Relaxed surfaces of SbCsK2 (Fm-3m)

Miller indices refer to the conventional cell with roughly a = 8.6 Å. A slab's termination, or an adsorbate's site, needn't be the most stable one. Unless it was free, the lattice is the bulk crystal's, which may come from another functional.

A (111) slab (6 Cs, 12 K and 6 Sb atoms), relaxed in r2SCAN+rVV10:
24
Lattice="6.0435 0 0 0 10.4677 0 0 0 31.1835" pbc="T T F"
Cs 0 3.606 8.433
K 0 7.433 9.255
K 3.022 1.33 9.447
Sb 3.022 5.135 10.519
Sb 0 0.122 10.782
K 3.022 8.647 11.587
K 0 3.533 11.989
Cs 3.022 1.673 13.147
Cs 0 7.057 13.092
K 3.022 5.223 14.328
K 0 0.011 14.404
Sb 0 3.489 15.592
Sb 3.022 8.723 15.592
K 0 6.967 16.78
K 3.022 1.755 16.855
Cs 3.022 5.306 18.037
Cs 0 10.389 18.092
K 0 3.445 19.194
K 3.022 8.799 19.596
Sb 0 6.857 20.401
Sb 3.022 1.843 20.665
K 3.022 5.649 21.737
K 0 10.013 21.929
Cs 0 3.373 22.75

A (111) slab (3 Cs, 6 K and 3 Sb atoms), relaxed in r2SCAN+rVV10 with the first 4 atoms held:
12
Lattice="6.0435 0 0 -3.0218 5.2338 0 0 0 29.9499" pbc="T T F"
K 0 0 13.125
Sb 0 3.489 14.358
K 3.022 1.745 15.592
Cs 0 0 16.825
K 3.022 1.745 7.919
Sb 0 0 9.52
K 0 3.489 10.091
Cs 3.022 1.745 11.764
K 0 3.489 18.135
Sb 3.022 1.745 19.581
K 0 0 20.417
Cs 0 3.489 22.084

A (331) slab (14 Cs, 28 K and 14 Sb atoms), relaxed in r2SCAN+rVV10 with the first 22 atoms held:
56
Lattice="12.087 0 0 3.0218 13.1715 0 0 0 30.1054" pbc="T T F"
K 3.022 11.785 12.602
K 9.065 11.785 12.602
Sb 6.044 9.705 13.092
Sb 12.087 9.705 13.092
K 3.022 7.626 13.582
K 9.065 7.626 13.582
Cs 6.044 5.546 14.072
Cs 12.087 5.546 14.072
K 3.022 3.466 14.563
K 9.065 3.466 14.563
Sb 6.044 1.386 15.053
Sb 12.087 1.386 15.053
K 6.044 12.478 15.543
K 12.087 12.478 15.543
Cs 3.022 10.399 16.033
Cs 9.065 10.399 16.033
K 6.044 8.319 16.523
K 12.087 8.319 16.523
Sb 3.022 6.239 17.013
Sb 9.065 6.239 17.013
K 6.044 4.159 17.504
K 12.087 4.159 17.504
K 11.976 12.415 7.901
K 6.014 11.892 8.122
Cs 6.301 3.867 8.331
K 10.367 3.026 8.518
K 2.686 2.423 8.718
Sb 5.902 0.196 9.23
Sb 12.089 0.095 9.259
Cs 2.827 9.379 10.087
Cs 9.225 9.361 10.103
K 12.132 6.638 10.603
K 6.029 6.985 10.781
Sb 3.119 4.947 11.144
Sb 9.017 4.968 11.11
Cs 9.035 0.531 11.741
K 6.026 2.742 11.748
K 12.153 2.767 11.716
Cs 3.026 0.409 11.921
Cs 3.018 2.364 18.185
K 0.018 0.031 18.357
K 5.977 0.006 18.39
Cs 9.096 2.242 18.365
Sb 5.946 10.997 18.962
Sb 12.135 10.976 18.995
K 3.037 8.96 19.325
K 9.021 9.307 19.503
Cs 6.238 6.566 20.018
Cs 11.927 6.583 20.002
Sb 6.041 2.678 20.846
Sb 12.229 2.577 20.875
K 3.357 0.35 21.387
K 10.785 12.919 21.588
Cs 14.852 12.078 21.775
K 3.051 4.052 21.984
K 9.177 3.529 22.205

A (100) slab (8 Cs, 16 K and 8 Sb atoms), relaxed in r2SCAN+rVV10:
32
Lattice="8.5468 0 0 0 8.5468 0 0 0 33.4736" pbc="T T F"
K 2.137 2.137 8.52
K 2.137 6.41 8.52
Cs 5.169 0 9.502
Cs 7.651 4.273 9.502
Sb 0.135 0 10.315
Sb 4.138 4.273 10.315
K 2.137 2.137 12.376
K 2.137 6.41 12.376
K 6.41 2.137 12.471
K 6.41 6.41 12.471
Cs 0.065 0 14.603
Sb 4.303 0 14.615
Cs 4.208 4.273 14.603
Sb 8.517 4.273 14.615
K 6.41 2.137 16.722
K 6.41 6.41 16.722
K 2.137 2.137 16.751
K 2.137 6.41 16.751
Sb 0.029 0 18.859
Cs 4.339 0 18.871
Sb 4.244 4.273 18.859
Cs 8.482 4.273 18.871
K 2.137 2.137 21.003
K 2.137 6.41 21.003
K 6.41 2.137 21.098
K 6.41 6.41 21.098
Sb 4.409 0 23.159
Sb 8.411 4.273 23.159
Cs 0.896 0 23.972
Cs 3.378 4.273 23.972
K 6.41 2.137 24.954
K 6.41 6.41 24.954

A (311) slab (12 Cs, 24 K and 12 Sb atoms), relaxed in r2SCAN+rVV10 with the first 22 atoms held:
48
Lattice="10.4677 0 0 3.4892 11.5724 0 0 0 31.8418" pbc="T T F"
K 6.978 1.052 12.7
K 8.723 6.838 12.7
Cs 3.489 2.104 13.344
Cs 5.234 7.89 13.344
K 10.468 3.156 13.988
K 12.212 8.942 13.988
Sb 6.978 4.208 14.632
Sb 8.723 9.994 14.632
K 3.489 5.26 15.277
K 5.234 11.046 15.277
Cs 8.723 0.526 15.921
Cs 10.468 6.312 15.921
K 5.234 1.578 16.565
K 6.978 7.364 16.565
Sb 1.745 2.63 17.209
Sb 3.489 8.416 17.209
K 8.723 3.682 17.854
K 10.468 9.468 17.854
Cs 5.234 4.734 18.498
Cs 6.978 10.52 18.498
K 0 0 19.142
K 1.745 5.786 19.142
Cs 5.562 4.64 7.276
K 8.38 0.499 8.832
K 10.179 6.538 8.889
Sb 5.29 1.726 9.672
Sb 6.938 7.218 9.678
K 6.376 10.703 9.72
K 1.91 2.728 10.063
K 3.533 8.274 10.132
Cs 8.456 3.75 10.924
Cs 9.713 9.709 10.961
K 5.005 4.805 11.334
Sb 10.363 0.041 11.827
Sb 12.066 5.819 11.977
Sb 7.125 1.019 19.865
Sb 8.828 6.797 20.015
K 3.718 2.033 20.508
Cs 10.735 3.088 20.918
Cs 12.967 8.702 20.881
K 8.679 10.136 21.709
K 6.813 4.11 21.779
K 5.837 7.708 22.122
Sb 3.433 5.112 22.169
Sb 5.275 11.192 22.164
K 9.012 0.3 22.953
K 10.811 6.34 23.009
Cs 3.161 2.198 24.565
